Relaxed structures from a DFT study of an N dangling bond (backed by two Al and one Ga) near the interface of Si3N4 on the polar faces of Al0.25Ga0.75N

They can include metastable forms and reference structures, such as a clean host or a free molecule. Learned potentials proposed many of the starting structures, and made any amorphous part.

A periodic cell (Al40Ga110H41N292Si100, net moment 1 μB), relaxed in HSE06:
583
Lattice="11.0371 11.4701 0 -11.9201 11.4701 0 -0.3003 -0.2072 23.7841" pbc="T T T"
H -4.184 10.317 0.019
H 7.249 10.318 0.016
N 0.039 6.632 0.532
N -1.722 12.673 0.473
N 9.756 12.673 0.466
N -0.4 18.101 0.529
N -2.305 4.411 0.676
N -2.747 15.88 0.676
N 0.75 3.522 0.834
N 2.122 8.901 0.845
N -0.916 9.683 0.827
N -7.171 11.077 0.769
N 4.301 11.078 0.769
N -4.928 13.452 0.801
N 6.548 13.453 0.802
N -8.088 14.188 0.829
N 3.389 14.187 0.83
N 0.31 14.994 0.834
N -5.833 16.497 0.762
N 5.648 16.499 0.763
N 1.687 20.372 0.846
N -3.172 7.374 0.918
N -6.232 8.042 0.914
N 5.242 8.043 0.914
N -3.622 18.84 0.912
N 3.098 5.807 0.963
N -4.007 10.422 1.006
N 7.454 10.423 0.998
N -10.278 11.889 0.956
N 1.193 11.887 0.957
N 2.658 17.279 0.963
N -1.36 21.153 1.019
Ga -3.176 13.969 1.242
Ga 8.299 13.973 1.24
Ga -1.338 7.859 1.333
Al -2.227 10.971 1.318
Al 9.228 10.984 1.297
Ga -1.786 19.309 1.314
Al 0.404 1.677 1.353
Ga -0.527 4.873 1.392
Ga -3.645 5.575 1.44
Ga 1.787 7.052 1.373
Al -10.615 10.196 1.439
Al 0.838 10.191 1.423
Ga -5.381 11.746 1.422
Ga 6.088 11.749 1.425
Ga -8.551 12.368 1.434
Ga 2.919 12.366 1.434
Al -0.037 13.15 1.355
Ga -6.233 14.663 1.396
Ga 5.244 14.665 1.396
Ga -0.968 16.341 1.392
Ga -4.09 17.042 1.44
Ga 1.346 18.524 1.374
Ga 2.578 4.095 1.456
Al 4.762 6.269 1.453
Ga -4.489 8.632 1.544
Ga 6.986 8.632 1.544
Ga -7.572 9.33 1.495
Ga 3.899 9.331 1.495
Ga 2.137 15.566 1.456
Al 4.322 17.74 1.453
N -2.687 2.518 3.25
N -2.251 10.938 3.235
N 9.216 10.944 3.23
N 0.358 1.757 3.27
N -0.515 4.848 3.305
N -1.376 7.842 3.293
N 0.861 10.077 3.33
N -0.085 13.228 3.271
N -3.128 13.987 3.251
N -0.956 16.317 3.305
N -1.821 19.304 3.291
N 0.432 21.551 3.345
N 2.574 4.055 3.403
N -3.653 5.549 3.364
N -6.652 6.33 3.374
N 4.825 6.329 3.374
N 1.732 7.114 3.37
N -7.578 9.322 3.42
N 3.896 9.322 3.42
N -5.393 11.676 3.37
N 6.081 11.677 3.371
N -8.425 12.428 3.381
N 3.051 12.427 3.381
N -6.259 14.793 3.355
N 5.219 14.794 3.356
N 2.133 15.525 3.403
N -4.096 17.017 3.364
N 1.291 18.584 3.37
N -4.529 8.614 3.452
N 6.947 8.614 3.451
Ga -2.276 4.288 3.949
Al 3.04 5.83 3.918
Ga -0.932 9.648 3.931
Ga -10.231 11.924 3.921
Ga 1.244 11.918 3.915
Ga -1.823 12.714 3.941
Ga 9.655 12.715 3.938
Ga -4.922 13.484 3.926
Ga 6.555 13.485 3.926
Ga -2.718 15.758 3.949
Al 2.6 17.3 3.918
Ga -1.375 21.118 3.914
Ga 0.802 3.522 3.962
Ga -0.034 6.608 3.991
Ga -3.147 7.342 3.977
Al -6.261 8.079 4.014
Al 5.214 8.079 4.013
Al 2.138 8.854 3.997
Ga -4.025 10.436 3.969
Ga 7.448 10.435 3.969
Ga -7.133 11.144 4.035
Ga 4.342 11.144 4.035
Ga -8.016 14.227 3.988
Ga 3.461 14.226 3.987
Ga 0.361 14.991 3.964
Al -5.832 16.526 3.973
Al 5.647 16.527 3.974
Ga -0.474 18.077 3.991
Ga -3.592 18.811 3.976
Al 1.703 20.322 4.003
N 2.999 5.842 5.846
N 2.558 17.312 5.846
N -1.382 1.227 5.891
N 0.774 3.544 5.918
N -2.227 4.3 5.899
N -0.032 6.558 5.941
N -3.143 7.36 5.913
N -6.285 8.129 5.893
N 5.192 8.128 5.893
N -9.312 8.85 5.902
N 2.164 8.851 5.898
N -0.943 9.65 5.882
N -4.056 10.455 5.921
N 7.421 10.454 5.92
N -10.225 11.933 5.892
N 1.252 11.931 5.889
N -1.823 12.697 5.893
N -4.932 13.428 5.899
N 6.546 13.428 5.899
N -8.025 14.22 5.929
N 3.453 14.22 5.929
N 0.333 15.014 5.918
N -2.668 15.77 5.899
N -5.813 16.512 5.858
N 5.666 16.512 5.859
N -0.473 18.028 5.941
N -3.586 18.83 5.912
N -1.385 21.121 5.872
N -7.109 11.129 5.985
N 4.368 11.129 5.985
Ga -2.717 2.498 6.511
Ga 2.569 4.051 6.52
Al -0.496 4.801 6.522
Ga -3.605 5.557 6.497
Ga -6.705 6.319 6.514
Ga 4.773 6.319 6.514
Al 1.722 7.093 6.489
Ga -1.365 7.873 6.533
Ga -4.502 8.644 6.504
Ga 6.975 8.644 6.504
Al -7.582 9.364 6.524
Al 3.894 9.364 6.523
Ga -10.649 10.145 6.542
Ga 0.832 10.146 6.546
Ga -2.267 10.916 6.543
Ga 9.212 10.915 6.538
Al -5.372 11.683 6.531
Al 6.106 11.683 6.53
Ga -3.158 13.968 6.511
Ga -6.251 14.728 6.532
Ga 5.227 14.728 6.531
Ga 2.128 15.521 6.52
Al -0.938 16.271 6.522
Ga -4.047 17.027 6.497
Al 1.281 18.562 6.49
Ga -1.807 19.345 6.529
Ga 0.384 1.738 6.556
Ga -8.466 12.435 6.564
Ga 3.011 12.434 6.562
Ga -0.056 13.207 6.555
N -0.487 4.789 8.418
N -3.652 5.552 8.432
N 1.726 7.094 8.38
N -4.533 8.625 8.448
N 6.945 8.625 8.448
N -7.555 9.328 8.414
N 3.922 9.328 8.413
N -5.383 11.685 8.435
N 6.095 11.685 8.434
N -0.929 16.259 8.418
N -4.093 17.022 8.432
N 1.285 18.563 8.38
N 0.416 1.699 8.526
N -2.722 2.501 8.453
N 2.611 4.006 8.48
N -6.652 6.314 8.474
N 4.826 6.314 8.473
N -1.373 7.909 8.474
N -10.634 10.189 8.516
N 0.845 10.189 8.519
N -2.267 10.913 8.494
N 9.211 10.913 8.491
N -8.497 12.47 8.525
N 2.981 12.47 8.524
N -0.025 13.17 8.526
N -3.163 13.971 8.453
N -6.289 14.753 8.489
N 5.19 14.753 8.489
N 2.169 15.477 8.481
N -1.815 19.38 8.471
Ga -2.28 4.309 9.027
Al -5.372 5.031 9.05
Ga -0.039 6.601 9.024
Ga -3.165 7.358 9.016
Al -6.256 8.088 9.028
Al 5.223 8.088 9.027
Ga -2.721 15.779 9.027
Al -5.814 16.502 9.05
Ga -0.481 18.072 9.023
Ga -3.606 18.828 9.014
Ga -1.391 1.234 9.106
Ga 0.843 3.514 9.129
Ga 3.021 5.813 9.089
Ga -9.325 8.856 9.107
Ga 2.154 8.856 9.108
Ga -4.052 10.407 9.085
Ga 7.427 10.408 9.083
Ga -7.167 11.132 9.064
Ga 4.311 11.132 9.063
Ga -1.833 12.705 9.107
Ga -4.939 13.468 9.09
Ga 6.539 13.468 9.09
Al -8.023 14.227 9.101
Al 3.456 14.227 9.101
Ga 0.402 14.985 9.129
Ga 2.58 17.283 9.089
Ga -0.919 9.692 9.19
Al -10.203 11.922 9.164
Al 1.276 11.922 9.165
Ga -1.361 21.162 9.188
N -5.351 4.998 10.944
N -0.019 6.639 10.948
N -3.137 7.379 10.924
N -6.268 8.082 10.916
N 5.211 8.083 10.915
N -5.793 16.469 10.944
N -0.461 18.11 10.947
N -3.578 18.849 10.923
N -1.411 1.293 11.05
N -2.283 4.311 10.951
N 2.964 5.84 11.036
N -4.049 10.409 11.048
N 7.43 10.409 11.047
N -7.213 11.045 11.004
N 4.266 11.045 11.003
N -8.018 14.234 11.001
N 3.461 14.234 11.001
N -2.725 15.781 10.951
N 2.522 17.31 11.037
N 0.82 3.495 11.125
N -9.302 8.805 11.075
N 2.177 8.805 11.076
N -10.234 11.92 11.086
N 1.245 11.92 11.088
N -1.852 12.764 11.051
N -4.882 13.449 11.061
N 6.596 13.449 11.061
N 0.378 14.966 11.126
N -0.922 9.752 11.209
N -1.364 21.222 11.208
Ga -0.511 4.863 11.525
Ga -0.952 16.334 11.525
Al 0.353 1.706 11.643
Al -2.693 2.577 11.575
Ga -3.618 5.617 11.581
Ga -6.697 6.269 11.557
Ga 4.782 6.269 11.557
Ga -1.382 7.897 11.602
Ga -4.496 8.593 11.564
Ga 6.982 8.593 11.563
Al -7.553 9.262 11.599
Al 3.925 9.262 11.599
Ga -5.455 11.636 11.592
Ga 6.023 11.636 11.592
Al -0.088 13.177 11.644
Al -3.134 14.047 11.576
Ga -6.252 14.697 11.627
Ga 5.227 14.697 11.627
Ga -4.06 17.088 11.58
Ga -1.824 19.368 11.602
Al 1.668 7.07 11.675
Ga -8.446 12.434 11.702
Ga 3.033 12.434 11.703
Al 1.226 18.541 11.674
Ga 2.604 4.056 11.781
Ga -2.348 11.026 11.753
Ga 9.13 11.025 11.752
Ga 2.162 15.526 11.781
Ga -10.537 10.115 11.864
Ga 0.942 10.116 11.864
H 0.237 1.507 13.222
H -0.204 12.978 13.223
H -8.215 12.589 13.285
H 3.265 12.589 13.285
N -2.536 2.944 13.382
N -5.824 11.495 13.426
N 5.655 11.494 13.425
N -2.978 14.414 13.382
N -0.683 5.197 13.452
N -3.403 5.765 13.495
N -6.47 6.1 13.455
N 5.008 6.101 13.455
N 1.386 7.155 13.547
N -1.493 7.81 13.495
N -4.504 8.273 13.451
N 6.974 8.273 13.45
N -1.125 16.668 13.452
N -3.845 17.235 13.495
N 0.945 18.626 13.547
N -1.935 19.28 13.494
N -7.426 8.685 13.552
N 4.052 8.685 13.553
N 2.948 4.278 13.658
N -6.35 14.608 13.732
N 5.129 14.607 13.732
N 2.506 15.748 13.658
N -9.908 9.832 13.813
N 1.57 9.832 13.814
N -2.9 11.475 13.807
N 8.578 11.474 13.807
H -0.019 4.532 13.876
Si -2.327 4.563 13.928
H -7.219 9.618 13.943
H 4.259 9.618 13.944
H -5.379 14.863 13.945
H 6.099 14.862 13.945
Si -2.768 16.034 13.928
H -0.46 16.003 13.875
Si -3.089 7.407 14.006
Si -5.995 7.611 14.041
Si 5.484 7.612 14.041
Si -3.531 18.877 14.006
Si -0.22 6.838 14.114
Si -0.662 18.309 14.113
Si -7.372 16.121 14.215
Si 4.106 16.121 14.215
H 0.451 2.649 14.306
Si 2.378 8.346 14.313
H 0.009 14.12 14.306
Si 1.937 19.816 14.312
H -2.161 10.983 14.359
H 9.317 10.982 14.358
Si -4.523 11.195 14.489
Si 6.955 11.194 14.489
Si -6.309 12.824 14.455
Si 5.17 12.823 14.455
Si -3.077 13.197 14.567
Si 8.401 13.196 14.566
N 0.555 3.39 15.008
N 0.113 14.861 15.009
Si 2.173 3.907 15.125
Si -10.581 10.605 15.109
Si 0.898 10.606 15.11
Si 1.731 15.378 15.125
N -4.656 12.861 15.151
N 6.822 12.86 15.151
N -10.392 12.277 15.38
N 1.086 12.277 15.38
N -0.805 10.655 15.531
N -1.246 22.124 15.53
N -2.274 4.316 15.595
N -2.716 15.787 15.595
N -3.02 7.854 15.713
N -8.551 14.217 15.707
N 2.927 14.217 15.708
N -3.462 19.324 15.713
N -1.377 1.839 15.765
N -5.795 7.657 15.752
N 5.683 7.657 15.752
N -4.893 10.182 15.787
N 6.585 10.182 15.788
N -7.259 11.949 15.77
N 4.219 11.949 15.77
N -1.818 13.31 15.766
N -0.392 6.789 15.866
N -7.223 16.31 15.947
N 4.255 16.309 15.947
N -0.834 18.259 15.865
Si -0.861 3.46 16.024
N -8.674 8.049 16.004
N 2.804 8.049 16.005
Si -1.303 14.931 16.025
Si -0.095 0.81 16.135
Si -0.537 12.281 16.135
Si -8.895 12.656 16.143
Si 2.583 12.656 16.143
H -2.438 5.106 16.202
H -2.881 16.577 16.202
N 1.942 5.256 16.253
Si -4.449 8.592 16.289
Si 7.03 8.592 16.29
N 1.5 16.726 16.253
Si -1.677 7.583 16.747
Si -7.11 7.934 16.745
Si 4.368 7.934 16.745
N -10.198 10.023 16.747
N 1.281 10.024 16.748
Si -2.119 19.053 16.747
Si -6.211 10.871 16.776
Si 5.267 10.871 16.776
Si -7.39 14.82 16.842
Si 4.089 14.82 16.843
H -5.509 13.532 16.927
H 5.969 13.531 16.927
Si 0.486 5.753 17.005
Si 0.044 17.224 17.006
Si 3.434 5.399 17.055
Si -0.369 10.202 17.15
Si 2.993 16.87 17.055
Si -0.81 21.671 17.149
Si -8.972 9.165 17.444
Si 2.506 9.165 17.445
N -7.24 9.581 17.374
N 4.238 9.581 17.375
N -0.414 4.217 17.467
N -0.856 15.688 17.467
N -6.234 13.836 17.58
N 5.244 13.836 17.581
H -4.67 6.054 17.697
H -5.112 17.525 17.698
N -1.184 8.917 17.787
N -9.331 12.833 17.788
N 2.149 12.832 17.788
N -1.625 20.387 17.786
N -0.146 0.317 17.858
N -2.08 6.434 17.943
N -0.588 11.788 17.859
N -2.521 17.905 17.944
N 4.048 6.709 17.951
N -4.402 8.774 18.004
N 7.076 8.773 18.006
N -5.08 11.597 18.032
N 6.398 11.596 18.033
N 3.607 18.179 17.95
N 3.493 4.012 18.061
N 3.051 15.482 18.061
H -9.892 12.098 18.189
H 1.596 12.093 18.192
N 0.6 6.75 18.438
N 0.158 18.222 18.439
H -3.178 13.619 18.528
H 8.304 13.616 18.521
Si -3.55 5.997 18.65
Si -4.115 10.366 18.729
Si 7.364 10.366 18.731
Si -3.992 17.468 18.651
Si -9.248 14.206 18.797
Si 2.23 14.206 18.796
Si -1.418 3.894 18.905
Si -1.86 15.366 18.905
N -1.828 2.213 18.977
Si -6.02 12.757 19.009
Si 5.459 12.756 19.01
N -2.27 13.685 18.978
N -3.125 4.434 19.2
Si -0.913 6.517 19.227
N -9.369 8.849 19.181
N 2.106 8.849 19.183
N -3.566 15.905 19.2
Si -1.355 17.99 19.229
Si -1.114 0.687 19.275
Si -1.558 12.159 19.275
N -2.505 10.677 19.351
N 8.974 10.676 19.351
Si -1.374 9.302 19.486
Si -1.815 20.772 19.485
Si -4.98 8.129 19.567
Si 6.499 8.129 19.57
Si 4.269 6.285 19.671
Si 3.828 17.755 19.67
N 1.301 3.035 19.826
Si 1.599 7.269 19.785
N -6.941 11.411 19.811
N 4.536 11.411 19.811
N 0.858 14.506 19.825
Si 1.158 18.741 19.785
N -0.548 4.983 19.932
N -0.99 16.454 19.932
N -8.104 13.769 19.977
N 3.372 13.77 19.979
N -6.5 16.382 20.028
N 4.979 16.381 20.028
N 2.56 5.866 20.125
N -3.983 6.866 20.1
N -6.587 7.931 20.119
N 4.892 7.931 20.12
N 2.118 17.337 20.124
N -4.425 18.335 20.102
N -1.585 7.779 20.169
N -4.841 9.758 20.169
N 6.639 9.758 20.172
N -5.524 13.961 20.224
N 5.953 13.96 20.225
N -2.029 19.251 20.171
Si -4.376 4.059 20.294
Si -4.817 15.531 20.294
N -0.029 9.894 20.436
Si -9.762 10.068 20.419
Si 1.716 10.067 20.422
N -9.782 11.794 20.358
N 1.695 11.794 20.358
N -0.467 21.364 20.426
Si 1.125 4.663 20.468
Si 0.683 16.134 20.467
Si -7.027 14.843 20.611
Si 4.451 14.843 20.612
Si -6.696 9.745 20.65
Si 4.782 9.746 20.651
Si -8.149 12.207 20.654
Si 3.328 12.207 20.653
Si 1.127 1.603 20.905
Si 0.685 13.074 20.904
N -0.49 0.939 20.996
H -0.386 10.706 20.952
N -0.932 12.409 20.997
H -0.83 22.158 20.964
Si -2.789 7.377 21.318
H 0.146 8.224 21.348
Si -3.231 18.847 21.323
N 0.693 7.365 21.398
N 0.251 18.837 21.397
H -0.293 19.698 21.353
N -8.339 9.893 21.515
N 3.138 9.893 21.517
Si -4.218 10.093 21.767
Si 7.26 10.093 21.771
N -4.133 4.326 22.033
N -3.546 11.747 22.02
N 7.931 11.747 22.017
N -4.575 15.797 22.034
N 0.771 4.83 22.182
N -1.936 6.031 22.212
N -3.282 8.744 22.176
N 8.178 8.733 22.185
N 0.33 16.301 22.18
N -2.377 17.501 22.212
N -5.948 10.152 22.253
N 5.528 10.154 22.254
H -4.352 12.297 22.335
H 7.123 12.302 22.316
N -7.854 12.414 22.331
N 3.623 12.414 22.331
N -7.415 15.117 22.267
N 4.064 15.117 22.268
Si -1.668 1.254 22.372
N 1.665 2.299 22.394
N -1.372 3.035 22.381
H -6.011 6.143 22.393
H 5.46 6.141 22.394
Si -2.11 12.726 22.376
N 1.224 13.77 22.393
N -1.814 14.506 22.382
Si -0.17 6.24 22.491
Si -0.611 17.712 22.488
Si -2.523 4.406 22.686
Si -2.965 15.877 22.687
Si -7.427 10.83 22.802
Si 4.048 10.832 22.803
Si -6.16 16.222 22.791
Si 5.32 16.222 22.791
Si 0.366 3.35 22.894
Si -8.501 13.885 22.893
Si 2.977 13.886 22.893
Si -0.075 14.822 22.893
H 1.89 8.683 23.61
H -1.263 9.458 23.589
H 1.451 20.158 23.61
H -3.525 7.331 23.693
H -6.502 7.886 23.679
H 4.972 7.886 23.679
H -3.981 18.803 23.688
